Relaxed structures from a DFT study of these cases:
- an O vacancy with added 2 H near the interface of amorphous HfO2 on amorphous InGa3Zn2O8
- an O vacancy near the interface of amorphous HfO2 on amorphous InGa3Zn2O8

They can include metastable forms and reference structures, such as a clean host or a free molecule. Learned potentials proposed many of the starting structures, and made any amorphous part.

A periodic cell (Ga30H2Hf40In10O159Zn20), relaxed in r2SCAN:
261
Lattice="11 0 0 0 11 0 0 0 25.96" pbc="T T T"
Ga 0.846 4.83 0.219
O 0.624 1.329 0.359
Ga 1.818 9.336 0.538
O 4.282 10.986 0.643
O 4.513 5.729 0.701
O 0.593 7.985 0.763
O 3.464 8.454 0.895
Zn 4.768 1.887 0.984
O 10.26 5.81 0.952
In 9.715 2.437 1.082
O 7.678 9.963 1.313
Zn 7.274 0.852 1.724
O 1.837 5.504 1.681
O 7.181 5.871 1.699
Zn 7.09 7.971 1.784
In 9.779 9.833 1.825
O 1.023 10.348 1.898
Ga 1.401 1.298 2.11
O 6.222 2.608 2.125
Zn 5.745 4.563 2.116
Ga 4.512 9.771 2.082
O 3.157 2.032 2.155
O 0.587 3.05 2.349
Ga 0.51 6.775 2.267
O 9.071 7.799 2.282
O 9.327 0.864 2.455
O 8.869 3.709 2.532
Ga 8.9 5.586 2.513
In 3.47 6.771 2.461
Zn 2.658 3.843 2.695
O 5.244 8.077 2.834
O 5.771 0.05 2.991
O 1.705 7.86 3.151
O 4.262 4.915 3.364
O 3.335 10.169 3.441
Zn 7.569 2.814 3.636
O 10.592 5.796 3.554
Zn 4.062 1.011 3.68
Ga 1.499 9.669 3.708
Ga 0.2 4.075 3.877
O 1.184 0.763 4.016
O 10.338 9.645 3.975
O 8.168 6.067 4.245
In 10.103 0.809 4.491
In 9.091 7.947 4.463
Ga 6.763 10.65 4.475
O 1.932 4.277 4.55
Ga 5.476 7.879 4.689
O 7.13 8.88 4.663
O 8.034 0.994 4.92
O 3.484 6.916 4.864
O 10.251 2.974 5.005
O 6.6 3.556 5.075
Ga 3.502 5.061 5.162
O 3.727 1.934 5.268
Ga 7.229 5.185 5.511
O 1.673 9.381 5.589
O 5.896 6.421 5.694
O 5.945 0.213 6.029
In 1.944 1.173 5.991
Ga 2.798 8.063 6.112
Zn 5.092 2.882 6.172
O 4.62 8.7 6.346
O 9.77 7.912 6.437
O 10.84 0.333 6.536
Zn 0.035 9.341 6.642
Ga 7.517 1.115 6.771
Ga 10.514 3.385 6.772
O 4.1 4.516 6.846
O 10.594 5.146 7.243
O 7.959 5.205 7.237
Ga 4.795 10.375 7.15
O 1.13 2.646 7.267
O 3.098 0.031 7.439
Zn 5.724 7.25 7.381
O 6.365 2.33 7.587
O 9.158 2.315 7.57
Ga 9.189 6.586 7.567
O 2.091 7.469 7.716
O 8.363 10.787 7.854
Ga 10.01 0.648 8.226
Zn 1.04 5.855 8.172
O 7.441 7.645 8.267
In 7.768 3.614 8.625
O 0.443 9.844 8.654
O 5.799 10.395 8.697
Ga 4.258 4.663 8.763
Zn 1.91 2.59 8.938
O 4.622 6.646 8.872
Ga 7.496 9.427 8.856
Ga 2.258 10.336 8.922
Zn 5.501 1.563 9.195
O 3.865 2.869 9.175
O 10.259 6.859 9.181
Ga 2.921 7.412 9.437
O 2.454 5.503 9.572
O 6.099 4.593 9.694
O 3.517 9.185 9.664
Ga 10.809 8.615 9.916
O 1.99 0.768 10.008
O 9.984 1.084 10.101
O 7.246 2.073 10.111
O 9.058 9.255 10.12
In 6.347 6.66 10.162
O 8.953 4.079 10.459
O 6.548 8.853 10.543
Ga 9.636 5.804 10.61
O 1.383 7.844 10.623
O 1.36 3.19 10.696
Ga 4.962 9.948 10.677
O 4.913 0.781 10.854
Ga 8.351 0.941 10.998
Zn 0.554 0.332 11.18
O 8.191 6.696 11.231
In 3.332 2.032 11.257
Zn 7.042 3.581 11.384
Ga 1.982 4.9 11.359
O 0.069 5.3 11.641
Ga 8.149 8.537 11.57
In 10.512 3.135 11.725
O 3.634 4.079 11.733
H 7.805 10.731 11.82
O 5.204 6.747 11.938
O 0.074 9.588 11.955
Ga 1.103 8.024 12.508
O 4.719 9.555 12.461
Ga 4.815 5.124 12.578
O 8.032 1.986 12.719
O 10.821 1.305 12.762
O 2.128 6.314 12.832
O 2.665 0.895 12.903
O 6.285 4.103 13.023
H 8.58 2.676 13.181
Zn 5.804 8.164 13.219
O 1.269 3.644 13.327
O 7.743 8.538 13.313
O 10.563 7.314 13.368
Zn 10.284 10.426 13.485
Zn 3.416 10.212 13.598
O 9.648 4.034 13.732
Hf 0.227 5.409 13.828
Hf 1.409 1.856 14.114
O 2.087 8.62 14.051
Hf 7.184 0.875 14.376
O 4.307 5.254 14.417
Zn 8.98 7.543 14.53
Hf 3.158 6.93 14.713
O 8.822 10.765 14.705
O 5.505 2.038 14.817
O 4.931 7.936 14.948
Hf 5.739 4.045 15.085
O 0.476 10.864 15.067
O 1.625 5.657 15.342
O 5.999 10.6 15.38
O 8.229 2.153 15.483
O 3.232 10.521 15.513
O 2.818 2.319 15.553
O 7.33 5.085 15.612
O 10.058 5.895 15.553
O 0.134 2.301 15.698
Hf 9.143 4.082 15.819
Hf 9.841 0.854 16.143
O 7.943 7.946 16.097
Hf 4.419 0.96 16.218
Hf 1.511 9.473 16.159
Hf 6.111 8.819 16.477
O 2.654 7.677 16.598
O 10.935 8.093 16.663
O 5.38 3.963 17.056
O 10.921 4.145 17.098
Hf 0.667 6.209 17.072
Hf 1.719 2.997 17.17
O 10.101 10.38 17.495
O 5.863 1.196 17.633
O 5.44 7.158 17.559
O 8.412 4.257 17.709
Hf 9.097 8.494 17.747
Hf 6.818 5.595 17.828
O 9.429 1.819 17.913
O 3.422 1.908 17.937
O 4.879 9.694 17.945
O 7.447 9.688 17.919
O 2.102 10.137 17.876
O 2.156 4.831 18.003
O 0.946 1.756 18.529
Hf 3.63 8.065 18.456
O 8.207 6.847 18.651
Hf 5.231 2.842 18.828
Hf 10 3.639 18.927
O 10.714 5.778 18.902
O 1.612 7.516 18.971
Hf 6.367 10.945 19.249
Hf 10.037 0.407 19.271
Hf 2.625 0.496 19.36
O 6.045 4.757 19.445
O 10.104 8.455 19.535
O 3.793 6.454 19.688
O 6.875 2.084 19.799
Hf 1.738 5.62 19.926
O 4.58 0.924 20.004
O 3.191 9.421 20.09
O 8.324 10.807 20.128
O 0.744 10.786 20.19
O 0.687 3.894 20.297
O 8.797 4.53 20.252
O 4.146 3.442 20.448
Hf 9.435 6.502 20.445
O 9.813 2.078 20.475
Hf 0.933 8.767 20.536
O 6.104 9.751 20.951
O 2.311 1.633 21.127
Hf 4.702 5.319 21.214
Hf 7.572 3.249 21.3
O 0.381 6.789 21.259
O 8.017 7.685 21.289
Hf 0.503 2.306 21.558
O 2.611 5.571 21.748
Hf 8.085 9.62 21.819
Hf 4.33 9.039 21.878
O 10.252 9.468 21.924
Hf 4.165 2.016 22.025
O 6.609 4.894 21.99
O 5.269 7.18 22.012
O 2.254 8.422 22.157
O 9.124 5.716 22.436
O 6.188 2.133 22.492
O 4.166 10.961 22.508
O 8.664 2.836 22.946
O 4.217 3.984 22.912
Hf 7.23 6.667 22.942
O 0.437 3.502 23.123
Hf 1.601 6.74 23.099
O 0.404 0.938 23.226
O 7.228 8.683 23.5
O 8.666 10.756 23.485
Hf 10.654 10.141 23.748
Hf 9.605 4.418 23.907
O 0.274 8.179 23.944
O 3.14 1.716 24.009
O 4.279 8.924 24.004
Hf 7.081 2.185 24.404
O 5.796 5.961 24.447
O 3.098 6.369 24.389
O 0.294 5.781 24.526
O 6.047 0.293 24.647
Hf 3.897 10.858 24.555
Hf 1.241 2.195 24.66
O 8.497 6.475 24.706
Hf 4.126 4.485 24.814
O 1.901 10.264 24.924
O 8.006 3.894 25.1
Hf 7.487 9.973 25.159
O 5.4 2.986 25.38
Hf 10.171 7.353 25.415
Hf 4.641 7.455 25.355
O 10.649 3.488 25.514
O 2.309 3.825 25.469
O 9.6 9.405 25.508
Zn 7.168 5.463 25.814
O 8.186 1.236 25.856
O 6.302 8.377 25.945

A periodic cell (Ga30H2Hf40In10O159Zn20), relaxed in r2SCAN:
261
Lattice="11 0 0 0 11 0 0 0 25.96" pbc="T T T"
O 6.284 8.378 0.008
Ga 0.852 4.836 0.198
O 0.617 1.321 0.372
Ga 1.814 9.341 0.55
O 4.512 5.732 0.725
O 4.3 10.973 0.661
O 0.545 8.029 0.804
O 3.452 8.444 0.914
Zn 4.769 1.877 0.982
O 10.262 5.821 0.952
In 9.722 2.425 1.089
O 7.682 9.955 1.326
Zn 7.273 0.842 1.73
O 1.829 5.502 1.676
O 7.178 5.857 1.707
Zn 7.085 7.962 1.789
In 9.778 9.812 1.826
O 1.027 10.353 1.924
Ga 1.398 1.284 2.12
O 6.219 2.598 2.144
Zn 5.724 4.555 2.082
Ga 4.514 9.759 2.094
O 3.154 2.015 2.164
Ga 0.504 6.766 2.268
O 9.047 7.782 2.322
O 0.585 3.026 2.367
O 9.333 0.85 2.473
O 8.882 3.707 2.546
Ga 8.893 5.591 2.524
In 3.469 6.757 2.462
Zn 2.632 3.832 2.674
O 5.245 8.065 2.854
O 5.776 0.041 3.016
O 1.701 7.844 3.165
O 4.25 4.879 3.354
O 3.335 10.161 3.45
Zn 7.561 2.844 3.637
O 10.586 5.783 3.558
Zn 4.056 1.001 3.688
Ga 1.499 9.656 3.719
Ga 0.174 4.057 3.881
O 10.327 9.63 3.979
O 1.181 0.748 4.051
O 8.163 6.05 4.271
In 10.099 0.78 4.505
O 1.911 4.258 4.539
In 9.09 7.931 4.488
Ga 6.76 10.639 4.499
Ga 5.488 7.851 4.703
O 7.134 8.873 4.681
O 3.502 6.88 4.842
O 8.038 0.968 4.948
O 10.24 2.94 5.007
O 6.603 3.556 5.094
Ga 3.48 5.029 5.137
O 3.71 1.932 5.272
Ga 7.234 5.179 5.557
O 1.671 9.356 5.589
O 5.935 6.441 5.761
O 5.927 0.219 6.038
In 1.943 1.156 6.016
Ga 2.8 8.03 6.082
Zn 5.091 2.862 6.176
O 4.601 8.698 6.278
O 9.799 7.879 6.441
O 10.841 0.297 6.557
Zn 0.071 9.293 6.699
Ga 7.51 1.093 6.795
Ga 10.486 3.371 6.772
O 4.094 4.508 6.799
O 8.054 5.134 7.233
O 10.644 5.127 7.176
Ga 4.802 10.337 7.15
O 1.09 2.601 7.279
O 3.116 0.015 7.43
Zn 5.757 7.343 7.426
O 6.364 2.312 7.587
O 9.133 2.305 7.579
Ga 9.198 6.582 7.604
O 2.091 7.426 7.668
O 8.358 10.74 7.812
Ga 9.977 0.624 8.214
Zn 1.013 5.848 8.205
O 7.517 7.582 8.25
O 0.501 9.782 8.646
O 5.8 10.046 8.636
In 7.757 3.637 8.691
Ga 4.26 4.732 8.702
O 4.609 6.731 8.855
Ga 7.587 9.358 8.925
Ga 2.271 10.371 8.938
Zn 1.851 2.683 8.957
O 3.814 2.943 9.132
Zn 5.458 1.77 9.221
O 10.313 6.75 9.172
Ga 2.918 7.407 9.399
O 6.051 4.688 9.457
O 2.484 5.453 9.521
O 3.452 9.184 9.682
O 1.912 0.829 9.94
O 9.905 1.011 10.049
Ga 10.895 8.61 9.985
O 7.167 2.263 10.15
O 9.125 9.073 10.06
In 6.383 6.623 10.191
H 7.297 10.692 10.394
O 9.006 4.045 10.545
O 4.791 0.704 10.614
O 1.415 7.667 10.586
O 6.591 8.722 10.607
Ga 5.016 9.873 10.58
O 1.302 3.194 10.732
Ga 9.675 5.788 10.66
Ga 8.182 0.837 10.819
Zn 0.488 0.384 11.138
In 3.292 1.997 11.207
O 8.237 6.684 11.23
Ga 1.995 4.896 11.332
O 3.615 4.012 11.736
O 0.112 5.293 11.672
Ga 8.214 8.566 11.699
Zn 7.379 3.36 11.753
O 0.283 9.562 11.79
In 10.495 3.137 11.931
O 5.126 6.648 11.88
H 8.813 10.081 12.289
O 4.74 9.528 12.38
Ga 1.173 8.012 12.482
O 7.872 1.484 12.553
Ga 4.838 5.025 12.556
O 10.872 1.274 12.787
O 2.158 6.28 12.83
O 2.756 0.896 12.878
O 6.317 4.072 13.09
Zn 5.723 8.067 13.163
O 10.606 7.355 13.342
Zn 10.131 10.394 13.342
O 1.234 3.583 13.422
O 7.615 8.181 13.392
Zn 3.48 10.189 13.561
O 9.657 4.136 13.731
Hf 0.264 5.453 13.834
O 2.144 8.601 14.026
Hf 1.507 1.777 14.153
Hf 7.243 0.908 14.365
O 4.291 5.234 14.378
Zn 8.928 7.425 14.562
Hf 3.171 6.919 14.71
O 5.571 2.055 14.883
O 0.366 10.718 14.947
O 8.734 10.695 14.859
O 4.911 7.932 14.95
Hf 5.676 4.045 15.139
O 5.935 10.598 15.325
O 8.371 2.204 15.423
O 1.635 5.67 15.355
O 3.124 10.629 15.434
O 2.945 2.408 15.539
O 10.046 5.956 15.54
O 7.272 5.118 15.633
O 0.368 2.083 15.831
Hf 9.073 4.148 15.78
Hf 9.858 0.813 16.135
Hf 1.488 9.473 16.111
Hf 4.447 0.934 16.212
O 7.922 7.883 16.182
Hf 6.123 8.845 16.431
O 2.646 7.698 16.59
O 10.927 8.1 16.695
O 10.903 4.121 17.007
O 5.351 4.014 17.105
Hf 0.65 6.212 17.062
Hf 1.758 2.984 17.163
O 10.099 10.381 17.53
O 5.894 1.226 17.638
O 5.43 7.203 17.573
O 8.408 4.288 17.706
Hf 6.814 5.644 17.842
Hf 9.088 8.508 17.76
O 2.074 10.171 17.838
O 9.447 1.819 17.912
O 3.431 1.887 17.935
O 7.431 9.711 17.913
O 4.844 9.75 17.863
O 2.129 4.836 18.005
Hf 3.63 8.092 18.426
O 0.966 1.823 18.618
O 8.197 6.863 18.705
Hf 5.237 2.853 18.833
Hf 10.015 3.644 18.887
O 10.71 5.768 18.881
O 1.614 7.528 18.975
Hf 6.376 10.965 19.236
Hf 10.037 0.434 19.281
Hf 2.619 0.5 19.346
O 6.05 4.779 19.464
O 10.102 8.437 19.555
O 3.797 6.471 19.68
O 6.881 2.099 19.813
Hf 1.748 5.634 19.916
O 4.587 0.933 20.009
O 3.205 9.435 20.073
O 8.324 10.813 20.134
O 8.814 4.526 20.244
O 0.743 10.786 20.192
O 0.677 3.931 20.331
O 4.141 3.448 20.447
Hf 9.438 6.495 20.445
O 9.805 2.099 20.488
Hf 0.927 8.769 20.522
O 6.104 9.742 20.932
O 2.324 1.62 21.148
Hf 4.714 5.328 21.192
Hf 7.599 3.256 21.298
O 0.384 6.79 21.264
O 8.032 7.684 21.32
Hf 0.52 2.321 21.536
O 2.626 5.582 21.745
Hf 8.073 9.624 21.818
Hf 4.334 9.041 21.863
O 10.238 9.473 21.933
Hf 4.179 2.011 22.013
O 6.616 4.895 22
O 5.272 7.181 22.019
O 2.261 8.43 22.145
O 6.2 2.136 22.506
O 9.121 5.701 22.455
O 4.188 10.957 22.518
O 4.22 3.977 22.91
Hf 7.225 6.667 22.946
O 8.675 2.818 22.959
O 0.449 3.487 23.136
Hf 1.612 6.751 23.082
O 0.405 0.935 23.231
O 7.195 8.696 23.503
O 8.649 10.76 23.495
Hf 10.638 10.152 23.742
Hf 9.624 4.395 23.896
O 3.153 1.711 24.024
O 0.296 8.197 23.955
O 4.271 8.918 24.009
Hf 7.089 2.19 24.407
O 3.091 6.359 24.403
O 0.3 5.786 24.52
O 5.786 5.958 24.463
Hf 3.911 10.856 24.558
O 6.055 0.302 24.673
Hf 1.249 2.177 24.662
O 8.481 6.531 24.722
Hf 4.126 4.477 24.799
O 1.919 10.28 24.952
O 8.011 3.912 25.089
Hf 7.481 9.958 25.16
O 5.407 2.994 25.403
Hf 10.179 7.354 25.402
Hf 4.629 7.452 25.355
O 10.657 3.488 25.528
O 2.314 3.816 25.477
O 9.589 9.407 25.514
Zn 7.181 5.477 25.811
O 8.19 1.257 25.885

A periodic cell (Ga30H2Hf40In10O159Zn20, charge +4), relaxed in r2SCAN:
261
Lattice="11 0 0 0 11 0 0 0 25.96" pbc="T T T"
O 0.684 1.311 0.313
Ga 0.916 4.796 0.268
Ga 1.877 9.33 0.539
O 4.343 -0.001 0.648
O 4.567 5.725 0.731
O 0.666 7.972 0.784
O 3.538 8.471 0.909
Zn 4.808 1.899 0.986
In 9.685 2.51 1.042
O 10.331 5.795 0.966
O 7.722 9.961 1.334
Zn 7.311 0.858 1.746
O 1.901 5.529 1.716
O 7.234 5.894 1.688
Zn 7.13 7.983 1.776
In 9.827 9.859 1.794
O 1.07 10.364 1.884
Ga 1.428 1.343 2.051
O 3.188 2.072 2.15
Zn 5.764 4.609 2.058
Ga 4.571 9.806 2.104
O 6.236 2.66 2.165
O 0.62 3.111 2.278
Ga 0.557 6.793 2.294
O 9.115 7.803 2.283
O 9.369 0.909 2.395
In 3.524 6.826 2.445
Ga 8.921 5.637 2.544
O 8.909 3.75 2.589
Zn 2.711 3.88 2.694
O 5.317 8.111 2.868
O 5.807 0.101 3.001
O 1.745 7.89 3.19
O 4.317 4.96 3.385
O 3.384 10.229 3.456
O 10.595 5.841 3.578
Zn 4.088 1.08 3.676
Zn 7.523 2.943 3.664
Ga 1.545 9.726 3.67
Ga 0.212 4.114 3.809
O 1.189 0.833 3.962
O 10.319 9.715 3.952
O 8.127 6.154 4.274
In 10.081 0.879 4.401
In 9.065 8.035 4.425
O 1.93 4.388 4.539
Ga 6.747 10.72 4.518
Ga 5.536 7.876 4.734
O 3.61 7.03 4.837
O 7.126 8.963 4.763
O 7.999 1.111 4.854
O 10.339 3.009 4.985
Ga 3.517 5.164 5.095
O 3.692 2.128 5.211
O 6.669 3.668 5.223
O 1.698 9.488 5.551
Ga 7.321 5.315 5.661
In 1.906 1.309 5.898
O 5.922 6.48 5.885
O 5.863 0.423 5.994
Ga 2.844 8.189 6.039
Zn 5.072 2.972 6.142
O 10.808 0.39 6.406
O 9.83 7.957 6.352
O 4.626 8.848 6.359
Zn 0.045 9.405 6.545
Ga 7.455 1.383 6.678
Ga 10.501 3.462 6.745
O 3.681 4.765 6.95
Ga 4.743 10.54 7.119
O 10.975 5.178 7.202
O 1.081 2.646 7.294
O 8.269 5.301 7.284
O 3.03 0.177 7.358
O 9.048 2.461 7.413
Ga 9.682 6.512 7.417
Zn 1.828 5.456 7.5
Zn 5.576 7.434 7.496
O 6.292 2.516 7.628
O 2.134 7.451 7.571
O 8.222 10.944 7.666
Ga 9.906 0.765 7.975
O 7.146 7.963 8.472
O 0.396 9.874 8.558
In 7.752 3.686 8.759
Ga 2.153 10.428 8.8
O 5.63 10.672 8.757
Zn 1.958 2.658 8.92
Ga 4.323 4.848 8.879
Ga 7.366 9.735 8.878
O 4.541 6.815 9.039
O 10.11 7.183 9.131
Zn 5.41 1.704 9.179
O 3.866 3.043 9.222
Ga 2.744 7.506 9.37
O 6.134 4.828 9.52
O 2.41 5.581 9.532
O 3.406 9.295 9.55
O 10.158 1.213 9.704
O 2.126 0.833 9.949
Ga 10.57 8.885 9.899
O 7.426 1.966 10.118
O 9.284 4.19 10.082
O 8.816 9.873 10.127
In 6.46 6.856 10.192
Ga 9.766 5.898 10.398
O 1.243 8.078 10.624
O 1.25 3.183 10.717
O 6.325 9.166 10.721
Ga 4.684 10.158 10.677
Ga 8.668 0.693 10.818
Zn 0.595 0.875 11.038
O 4.835 1.037 11.012
Ga 1.906 4.97 11.224
O 8.381 6.81 11.21
In 3.144 2.179 11.399
H 6.856 9.499 11.463
O 0.083 5.419 11.613
Zn 6.395 2.218 11.73
In 10.268 3.285 11.743
O 3.524 4.197 11.754
O 5.461 6.606 12.01
O 10.446 9.235 12.018
O 10.035 1.185 12.2
O 7.369 0.582 12.368
Ga 9.012 8.002 12.393
O 4.305 9.592 12.407
Ga 1.013 7.987 12.487
Ga 4.941 4.985 12.58
O 2.067 0.935 12.79
O 2.025 6.355 12.822
O 5.965 3.504 13.045
Zn 5.497 8.222 13.095
O 7.53 8.608 13.277
O 1.002 3.436 13.352
Zn 10.088 10.637 13.403
O 9.44 4.218 13.492
O 10.334 7.206 13.477
Zn 3.013 10.307 13.55
Hf 0.261 5.253 13.816
O 1.861 8.637 14.049
H 7.822 9.255 13.967
Hf 6.886 0.691 14.291
O 4.254 5.197 14.36
Hf 1.305 1.812 14.521
Hf 3.064 6.906 14.674
O 8.574 10.544 14.705
O 4.853 7.845 14.88
O 5.174 1.72 14.977
O 0.227 10.922 15.013
Hf 5.395 3.76 15.172
Zn 9.458 7.292 15.202
O 10.464 2.321 15.278
O 1.636 5.599 15.285
O 5.889 10.295 15.286
O 7.913 2.006 15.38
O 2.776 10.856 15.41
Hf 8.867 3.876 15.468
O 7.054 4.82 15.472
O 10.153 5.507 15.609
O 2.485 2.69 15.778
Hf 9.54 0.765 16.089
O 7.944 7.764 16.16
Hf 1.273 9.485 16.255
Hf 6.084 8.556 16.422
Hf 4.479 0.416 16.469
O 2.499 7.704 16.532
O 10.787 7.904 16.623
O 5.258 3.831 17.146
Hf 0.727 6.02 17.092
O 0.265 3.874 17.18
O 10.203 10.258 17.41
O 8.513 4.209 17.481
O 5.402 7.008 17.539
O 4.654 9.593 17.497
O 6.018 1.013 17.703
Hf 2.029 3.082 17.674
Hf 6.838 5.446 17.781
O 9.42 1.7 17.874
Hf 9.013 8.431 17.901
O 2.107 10.021 17.896
O 3.559 1.643 17.984
O 2.353 5.07 18.025
O 7.336 9.551 17.966
Hf 3.555 7.99 18.424
O 1.033 1.524 18.553
O 8.174 6.731 18.676
Hf 10.029 3.535 18.784
Hf 5.362 2.692 18.883
O 10.736 5.686 18.863
O 1.615 7.518 19.037
Hf 10.287 0.366 19.195
O 6.161 4.63 19.424
Hf 6.631 10.973 19.404
Hf 2.759 0.319 19.459
O 10.102 8.34 19.577
O 3.832 6.444 19.747
O 7.063 2.026 19.84
O 0.951 3.747 20.029
Hf 1.793 5.632 19.994
O 3.486 9.369 20.013
O 4.762 0.87 20.067
O 8.863 4.418 20.147
O 8.564 10.708 20.108
O 0.878 10.639 20.247
O 9.979 2.022 20.412
O 4.203 3.382 20.413
Hf 9.446 6.367 20.437
Hf 0.875 8.667 20.652
O 6.278 9.74 21.022
O 2.423 1.547 21.106
Hf 4.751 5.266 21.214
O 0.392 6.657 21.303
O 8.121 7.623 21.322
Hf 7.676 3.25 21.353
Hf 0.63 2.297 21.511
O 2.669 5.497 21.79
Hf 4.453 8.979 21.877
Hf 8.233 9.562 21.873
Hf 4.261 1.963 22.044
O 6.648 4.856 21.982
O 5.36 7.126 22.027
O 10.363 9.377 21.995
O 2.352 8.336 22.086
O 9.121 5.553 22.375
O 6.268 2.105 22.491
O 4.229 10.905 22.504
O 4.291 3.943 22.907
Hf 7.292 6.622 22.945
O 8.725 2.795 22.996
O 0.506 3.508 23.055
Hf 1.69 6.69 23.146
O 0.502 0.927 23.182
O 7.351 8.637 23.527
O 8.788 10.725 23.513
Hf 10.787 10.136 23.807
Hf 9.678 4.396 23.931
O 3.226 1.688 24.004
O 0.404 8.16 23.985
O 4.344 8.881 24.005
Hf 7.137 2.155 24.421
O 3.189 6.338 24.407
O 0.372 5.75 24.538
O 5.88 5.924 24.477
O 6.113 0.262 24.628
Hf 1.316 2.191 24.633
Hf 3.971 10.822 24.552
O 8.62 6.388 24.664
Hf 4.197 4.459 24.806
O 1.952 10.242 24.914
O 8.127 3.821 25.197
Hf 7.568 9.966 25.17
O 5.475 2.974 25.395
Hf 10.259 7.323 25.427
Hf 4.728 7.434 25.371
O 10.742 3.466 25.498
O 2.382 3.811 25.48
O 9.691 9.386 25.541
Zn 7.279 5.429 25.815
O 8.215 1.193 25.874
O 6.38 8.369 25.936
